Relaxed structures from a DFT study of MgCp2 adsorbed on bare bixbyite In2O3(111)

They can include metastable forms and reference structures, such as a clean host or a free molecule. Learned potentials proposed many of the starting structures, and made any amorphous part.

A slab (C10H10In48MgO72), relaxed in r2SCAN+rVV10 with the first 40 atoms held:
141
Lattice="14.3236 0 0 -7.1618 12.4046 0 0 0 29" pbc="T T F"
O -0.072 6.263 5
O 1.769 9.211 5
O -1.705 9.331 5
O 3.417 6.011 5.369
O -3.668 6.436 5.37
O 0.243 12.359 5.369
O 10.505 0.03 5.508
O 8.788 2.981 5.468
O 1.933 3.287 5.507
O 5.347 3.3 5.468
O 7.343 6.12 5.468
O 9.039 9.083 5.508
In -0.003 8.268 5.784
In 6.966 1.944 5.857
In 9.152 5.06 5.857
In 5.36 5.396 5.857
In -1.804 5.543 5.966
In 3.259 8.071 5.965
In -1.462 11.191 5.966
In 10.611 2.016 6.104
In 3.6 2.203 6.105
In 1.517 5.307 6.093
In 7.268 8.181 6.105
In -3.327 8.433 6.094
In 1.802 11.065 6.093
In 0.326 2.225 6.333
In -5.4 11.005 6.333
In 5.066 11.575 6.333
O 1.904 0.682 6.372
O 12.775 1.308 6.37
O 6.798 10.41 6.373
O 5.116 0.781 6.595
O 11.085 4.04 6.595
O 5.277 7.579 6.595
O -0.346 4.232 6.854
O 3.665 9.989 6.854
O -3.326 10.585 6.854
O 1.596 7.308 7.069
O -1.633 7.364 7.07
O 0.03 10.133 7.069
O 7.219 2.21 7.953
O 5.451 5.049 7.956
O 8.807 5.157 7.955
O 10.524 1.814 8.235
O 3.466 2.389 8.229
O 7.489 8.198 8.231
O 1.922 4.869 8.377
O -3.92 8.289 8.359
O 1.983 11.639 8.369
O 0.283 1.974 8.478
O -5.598 11.137 8.467
O 5.288 11.677 8.469
In 5.346 1.296 8.747
In 5.599 7.117 8.748
In 2.043 0.828 8.805
In 10.532 3.983 8.753
In 6.851 10.21 8.801
In 12.559 1.333 8.902
In -0.009 4.128 8.981
In 7.158 4.138 8.97
In -3.58 10.332 8.962
In 3.583 10.352 8.989
In 1.74 6.924 9.125
In -2.05 7.437 9.115
In 0.316 10.441 9.124
In 8.717 1.146 9.178
In 3.785 4.283 9.189
In 8.973 6.972 9.184
O -1.581 9.523 9.45
O -0.308 6.28 9.489
O 1.922 8.998 9.513
O -1.94 3.376 9.614
O 5.186 9.025 9.566
O -3.26 12.38 9.571
O 6.816 0.069 9.679
O 10.856 5.875 9.711
O 3.8 6.449 9.709
O 5.505 3.119 9.985
O 8.866 3.239 9.977
O 7.097 6.075 9.987
O 1.626 0.927 10.851
O 7.112 10.542 10.862
O 12.626 0.891 10.973
O 0.331 4.035 11.104
O -3.833 10.086 11.077
O 3.571 10.702 11.132
O 9.024 0.717 11.298
O 9.203 7.49 11.337
O 3.23 4.229 11.354
O 0.344 10.268 11.449
In -0.324 6.048 11.625
O 1.542 6.989 11.616
O -1.911 7.587 11.575
In -1.762 9.668 11.584
In 2.12 9.151 11.676
In 7.05 0.106 11.804
In 10.723 6.067 11.841
In 3.696 6.25 11.838
In 5.374 9.568 11.798
In -3.819 12.25 11.822
In -1.557 2.949 11.874
In 1.791 2.735 11.978
In 8.633 9.484 11.957
In 0.014 0.012 12.069
In 8.952 2.886 12.07
In 5.163 3.214 12.088
In 7.353 6.327 12.087
In 10.942 0.154 12.211
O -1.936 4.984 12.447
O 3.854 8.222 12.424
O -1.868 11.591 12.42
O 6.971 2.16 12.474
O 8.972 4.982 12.479
O 5.53 5.292 12.478
O 3.654 1.835 12.572
O 10.877 2.284 12.631
O 6.937 8.327 12.596
O 0.056 1.988 12.939
O -5.452 11.356 12.89
O 5.5 11.39 13.073
H 0.994 10.583 13.554
H 9.018 0.67 14.063
C 1.87 10.837 14.136
C 2.392 12.163 14.305
H 1.163 0.413 14.893
C 2.542 9.982 15.004
Mg 5.65 11.403 14.998
H 2.394 8.916 15.097
H 8.388 10.188 15.359
C 3.333 12.098 15.373
C -6.611 12.292 15.608
C 3.442 10.753 15.775
H 10.938 0.556 15.858
C 7.743 10.896 15.856
C 13.92 0.464 16.481
H -0.648 1.515 16.538
H 4.019 10.381 16.612
C 6.812 10.614 16.889
H 6.618 9.643 17.321
C 6.212 11.836 17.279
H 5.461 11.956 18.047

A slab (C10H10In48MgO72), relaxed in r2SCAN+rVV10 with the first 40 atoms held:
141
Lattice="14.3236 0 0 -7.1618 12.4046 0 0 0 29" pbc="T T F"
O -0.072 6.263 5
O 1.769 9.211 5
O -1.705 9.331 5
O 3.417 6.011 5.369
O -3.668 6.436 5.37
O 0.243 12.359 5.369
O 10.505 0.03 5.508
O 8.788 2.981 5.468
O 1.933 3.287 5.507
O 5.347 3.3 5.468
O 7.343 6.12 5.468
O 9.039 9.083 5.508
In -0.003 8.268 5.784
In 6.966 1.944 5.857
In 9.152 5.06 5.857
In 5.36 5.396 5.857
In -1.804 5.543 5.966
In 3.259 8.071 5.965
In -1.462 11.191 5.966
In 10.611 2.016 6.104
In 3.6 2.203 6.105
In 1.517 5.307 6.093
In 7.268 8.181 6.105
In -3.327 8.433 6.094
In 1.802 11.065 6.093
In 0.326 2.225 6.333
In -5.4 11.005 6.333
In 5.066 11.575 6.333
O 1.904 0.682 6.372
O 12.775 1.308 6.37
O 6.798 10.41 6.373
O 5.116 0.781 6.595
O 11.085 4.04 6.595
O 5.277 7.579 6.595
O -0.346 4.232 6.854
O 3.665 9.989 6.854
O -3.326 10.585 6.854
O 1.596 7.308 7.069
O -1.633 7.364 7.07
O 0.03 10.133 7.069
O 7.218 2.211 7.953
O 5.451 5.05 7.956
O 8.806 5.158 7.954
O 10.523 1.814 8.234
O 3.466 2.39 8.229
O 7.489 8.198 8.231
O 1.922 4.87 8.377
O -3.921 8.29 8.359
O 1.983 11.639 8.368
O 0.282 1.974 8.478
O -5.599 11.137 8.468
O 5.288 11.677 8.469
In 5.345 1.296 8.747
In 5.598 7.118 8.748
In 2.042 0.828 8.805
In 10.531 3.984 8.752
In 6.851 10.21 8.802
In 12.559 1.333 8.9
In -0.009 4.128 8.98
In 7.157 4.139 8.97
In -3.581 10.332 8.962
In 3.583 10.351 8.989
In 1.739 6.925 9.125
In -2.051 7.437 9.115
In 0.316 10.441 9.124
In 8.716 1.146 9.175
In 3.785 4.284 9.189
In 8.972 6.972 9.185
O -0.308 6.281 9.489
O 1.921 8.999 9.515
O -1.582 9.523 9.45
O -1.94 3.377 9.614
O 5.186 9.025 9.567
O -3.262 12.38 9.572
O 6.814 0.069 9.677
O 10.855 5.876 9.711
O 3.799 6.449 9.71
O 5.505 3.12 9.985
O 8.865 3.241 9.976
O 7.096 6.076 9.988
O 1.625 0.926 10.852
O 7.11 10.543 10.864
O 12.623 0.892 10.971
O 0.331 4.036 11.102
O -3.835 10.087 11.078
O 3.57 10.701 11.131
O 9.023 0.718 11.292
O 9.202 7.491 11.338
O 3.229 4.229 11.353
O 0.343 10.271 11.449
In -0.324 6.049 11.625
O 1.541 6.99 11.617
O -1.912 7.587 11.577
In -1.764 9.668 11.584
In 2.119 9.153 11.679
In 7.049 0.104 11.802
In 10.722 6.068 11.841
In 3.695 6.25 11.839
In 5.373 9.569 11.802
In -3.821 12.25 11.823
In -1.56 2.95 11.872
In 1.79 2.736 11.976
In 8.632 9.484 11.959
In 0.012 0.013 12.069
In 8.951 2.886 12.069
In 5.162 3.214 12.088
In 7.352 6.327 12.088
In 10.938 0.154 12.206
O -1.938 4.984 12.446
O 3.854 8.222 12.425
O -1.87 11.591 12.421
O 6.97 2.159 12.473
O 8.97 4.982 12.479
O 5.529 5.292 12.478
O 3.652 1.835 12.572
O 10.874 2.282 12.633
O 6.936 8.327 12.598
O 0.054 1.991 12.935
O -5.455 11.355 12.894
O 5.496 11.395 13.074
H 0.992 10.508 13.577
H 8.959 0.624 14.02
C 1.871 10.793 14.143
C 2.357 12.137 14.28
H 1.163 0.446 14.842
C 2.565 9.978 15.03
Mg 5.641 11.453 14.998
H 2.446 8.911 15.147
C 3.301 12.123 15.347
H 8.373 10.26 15.49
C -6.627 12.377 15.579
H 10.887 0.603 15.807
C 3.446 10.79 15.781
C 7.72 11.002 15.924
C 13.889 0.611 16.39
H -0.683 1.663 16.362
H 4.031 10.455 16.628
C 6.771 10.796 16.959
C 6.165 12.042 17.25
H 6.567 9.858 17.456
H 5.4 12.217 17.993

A slab (C10H10In48MgO72), relaxed in r2SCAN+rVV10 with the first 40 atoms held:
141
Lattice="14.3236 0 0 -7.1618 12.4046 0 0 0 29" pbc="T T F"
O -0.072 6.263 5
O 1.769 9.211 5
O -1.705 9.331 5
O 3.417 6.011 5.369
O -3.668 6.436 5.37
O 0.243 12.359 5.369
O 10.505 0.03 5.508
O 8.788 2.981 5.468
O 1.933 3.287 5.507
O 5.347 3.3 5.468
O 7.343 6.12 5.468
O 9.039 9.083 5.508
In -0.003 8.268 5.784
In 6.966 1.944 5.857
In 9.152 5.06 5.857
In 5.36 5.396 5.857
In -1.804 5.543 5.966
In 3.259 8.071 5.965
In -1.462 11.191 5.966
In 10.611 2.016 6.104
In 3.6 2.203 6.105
In 1.517 5.307 6.093
In 7.268 8.181 6.105
In -3.327 8.433 6.094
In 1.802 11.065 6.093
In 0.326 2.225 6.333
In -5.4 11.005 6.333
In 5.066 11.575 6.333
O 1.904 0.682 6.372
O 12.775 1.308 6.37
O 6.798 10.41 6.373
O 5.116 0.781 6.595
O 11.085 4.04 6.595
O 5.277 7.579 6.595
O -0.346 4.232 6.854
O 3.665 9.989 6.854
O -3.326 10.585 6.854
O 1.596 7.308 7.069
O -1.633 7.364 7.07
O 0.03 10.133 7.069
O 7.222 2.201 7.965
O 5.439 5.054 7.968
O 8.797 5.179 7.961
O 10.519 1.826 8.246
O 3.485 2.379 8.243
O 7.477 8.204 8.243
O 1.916 4.858 8.421
O -3.916 8.291 8.384
O 1.969 11.643 8.377
O 0.31 1.994 8.493
O -5.589 11.154 8.481
O 5.284 11.687 8.497
In 5.364 1.273 8.733
In 10.499 4.016 8.733
In 2.064 0.835 8.787
In 12.576 1.374 8.778
In 5.584 7.125 8.761
In 6.856 10.211 8.8
In -0.003 4.135 8.986
In 7.162 4.149 8.951
In -3.586 10.316 8.968
In 3.564 10.331 8.97
In 1.729 6.914 9.119
In -2.051 7.423 9.118
In 0.292 10.453 9.11
In 8.716 1.149 9.189
In 3.79 4.275 9.188
In 8.955 6.991 9.205
O -0.313 6.254 9.549
O 1.851 8.989 9.52
O -1.582 9.522 9.521
O -1.956 3.436 9.55
O 5.185 9.038 9.608
O -3.243 12.362 9.591
O 6.825 0.06 9.729
O 10.833 5.891 9.751
O 3.787 6.426 9.76
O 5.516 3.114 9.979
O 8.857 3.236 9.997
O 7.078 6.072 10.013
O 1.741 0.976 10.894
O 12.772 1.079 10.895
O 7.198 10.552 10.86
O -3.879 10.095 11.141
O 3.467 10.701 11.086
O 0.244 3.935 11.219
O 9.039 0.727 11.357
O 3.262 4.128 11.435
O 9.165 7.521 11.368
O -1.929 7.59 11.641
O 0.342 10.28 11.647
In -1.712 3.081 11.72
In -0.348 6.062 11.688
O 1.542 6.932 11.654
In 2.071 9.111 11.654
In -1.76 9.659 11.652
In 7.065 0.075 11.849
In 5.339 9.603 11.827
In -3.832 12.18 11.763
In 10.684 6.118 11.88
In 3.662 6.264 11.886
In -0.006 0.013 11.959
In 11.048 0.205 11.953
In 5.295 3.338 12.034
In 1.783 2.756 12.07
In 8.941 2.904 12.097
In 7.344 6.375 12.107
In 8.608 9.491 12.052
O 6.963 2.151 12.531
O -1.98 5.012 12.495
O 8.945 4.994 12.511
O 5.508 5.364 12.541
O 3.804 8.264 12.461
O -1.914 11.612 12.455
O 10.889 2.258 12.598
O 6.903 8.369 12.644
O 3.844 1.8 12.813
O 5.423 11.488 12.836
O -5.476 11.431 13.075
O 0.553 1.649 13.309
C 4.205 1.667 14.198
H 5.314 1.657 14.25
H -3.071 11.839 14.618
Mg 1.057 0.263 14.678
H 3.825 3.832 14.839
C 3.807 0.426 14.938
H 12.354 0.383 14.967
C 3.732 2.782 15.09
H 6.361 10.395 15.213
C 13.184 0.155 15.617
C 6.651 11.294 15.738
C 3.363 0.795 16.162
C 3.279 2.256 16.241
C -0.468 1.065 16.456
H -0.706 2.112 16.576
C 7.719 11.427 16.657
H 3.184 0.129 16.991
H -5.957 10.631 16.996
C 0.575 0.37 17.105
H 2.922 2.8 17.104
H 1.225 0.783 17.863

A slab (C10H10In48MgO72), relaxed in r2SCAN+rVV10 with the first 40 atoms held:
141
Lattice="14.3236 0 0 -7.1618 12.4046 0 0 0 29" pbc="T T F"
O -0.072 6.263 5
O 1.769 9.211 5
O -1.705 9.331 5
O 3.417 6.011 5.369
O -3.668 6.436 5.37
O 0.243 12.359 5.369
O 10.505 0.03 5.508
O 8.788 2.981 5.468
O 1.933 3.287 5.507
O 5.347 3.3 5.468
O 7.343 6.12 5.468
O 9.039 9.083 5.508
In -0.003 8.268 5.784
In 6.966 1.944 5.857
In 9.152 5.06 5.857
In 5.36 5.396 5.857
In -1.804 5.543 5.966
In 3.259 8.071 5.965
In -1.462 11.191 5.966
In 10.611 2.016 6.104
In 3.6 2.203 6.105
In 1.517 5.307 6.093
In 7.268 8.181 6.105
In -3.327 8.433 6.094
In 1.802 11.065 6.093
In 0.326 2.225 6.333
In -5.4 11.005 6.333
In 5.066 11.575 6.333
O 1.904 0.682 6.372
O 12.775 1.308 6.37
O 6.798 10.41 6.373
O 5.116 0.781 6.595
O 11.085 4.04 6.595
O 5.277 7.579 6.595
O -0.346 4.232 6.854
O 3.665 9.989 6.854
O -3.326 10.585 6.854
O 1.596 7.308 7.069
O -1.633 7.364 7.07
O 0.03 10.133 7.069
O 7.215 2.197 7.954
O 5.451 5.045 7.951
O 8.81 5.16 7.963
O 10.525 1.818 8.235
O 3.474 2.385 8.232
O 7.482 8.197 8.234
O 1.936 4.863 8.361
O -3.918 8.295 8.368
O 1.982 11.646 8.366
O 0.309 1.986 8.465
O -5.599 11.142 8.473
O 5.303 11.666 8.48
In 5.595 7.122 8.742
In 2.049 0.828 8.819
In 5.351 1.29 8.753
In 12.581 1.359 8.825
In 10.534 4.013 8.781
In 6.877 10.203 8.868
In 0.003 4.129 8.968
In 7.16 4.131 8.963
In -3.585 10.334 8.974
In 3.582 10.341 8.967
In 1.733 6.906 9.11
In -2.06 7.436 9.133
In 0.307 10.46 9.113
In 8.721 1.146 9.183
In 3.793 4.279 9.184
In 8.966 6.981 9.202
O -0.308 6.267 9.459
O 1.881 8.995 9.473
O -1.57 9.552 9.46
O -1.932 3.4 9.581
O 5.183 9.028 9.593
O -3.251 12.381 9.576
O 6.835 0.071 9.713
O 3.798 6.456 9.703
O 10.819 5.9 9.789
O 5.514 3.118 9.988
O 8.861 3.206 9.972
O 7.061 6.06 9.983
O 1.625 0.899 10.867
O 12.736 0.949 10.874
O 7.186 10.413 10.951
O 0.352 4.032 11.086
O -3.828 10.101 11.093
O 3.492 10.69 11.091
O 3.241 4.224 11.347
O 9.076 7.506 11.325
O 9.048 0.69 11.35
O -1.872 7.605 11.492
In -0.338 6.036 11.592
O 1.543 6.959 11.576
In 2.085 9.095 11.601
In -1.757 9.679 11.595
O 0.367 10.273 11.571
In 7.055 0.091 11.841
In 3.695 6.246 11.826
In 5.348 9.614 11.809
In -3.831 12.25 11.838
In -1.525 2.978 11.854
In 11.069 0.202 11.975
In 1.795 2.722 11.978
In 10.688 6.177 11.976
In 8.966 2.863 12.071
In 5.168 3.208 12.087
In 7.357 6.276 12.066
In 8.733 9.451 12.145
In -7.15 12.399 12.147
O 8.95 4.936 12.437
O -1.939 4.996 12.432
O 3.827 8.237 12.405
O -1.877 11.594 12.446
O 6.974 2.148 12.478
O 5.519 5.299 12.512
O 3.66 1.837 12.576
O 10.91 2.25 12.583
O 6.851 8.265 12.802
O 0.062 2.004 12.941
O 5.404 11.449 12.936
O -5.453 11.396 12.975
H -2.481 7.146 13.981
H -3.429 9.672 13.969
C -3.506 7.429 14.195
C -3.986 8.777 14.222
H 4.087 9.874 14.604
Mg 6.677 8.339 14.721
C 9.903 6.632 14.914
C 9.16 8.795 14.995
H 9.995 5.57 15.088
H 3.882 7.251 15.184
C 4.671 9.331 15.331
H 8.67 9.71 15.317
C 8.877 7.456 15.397
C 4.571 7.95 15.635
H 8.133 7.139 16.12
C 5.688 9.889 16.145
H 5.995 10.926 16.141
C 5.522 7.656 16.645
C 6.208 8.856 16.963
H 5.677 6.692 17.109
H 6.989 8.963 17.702
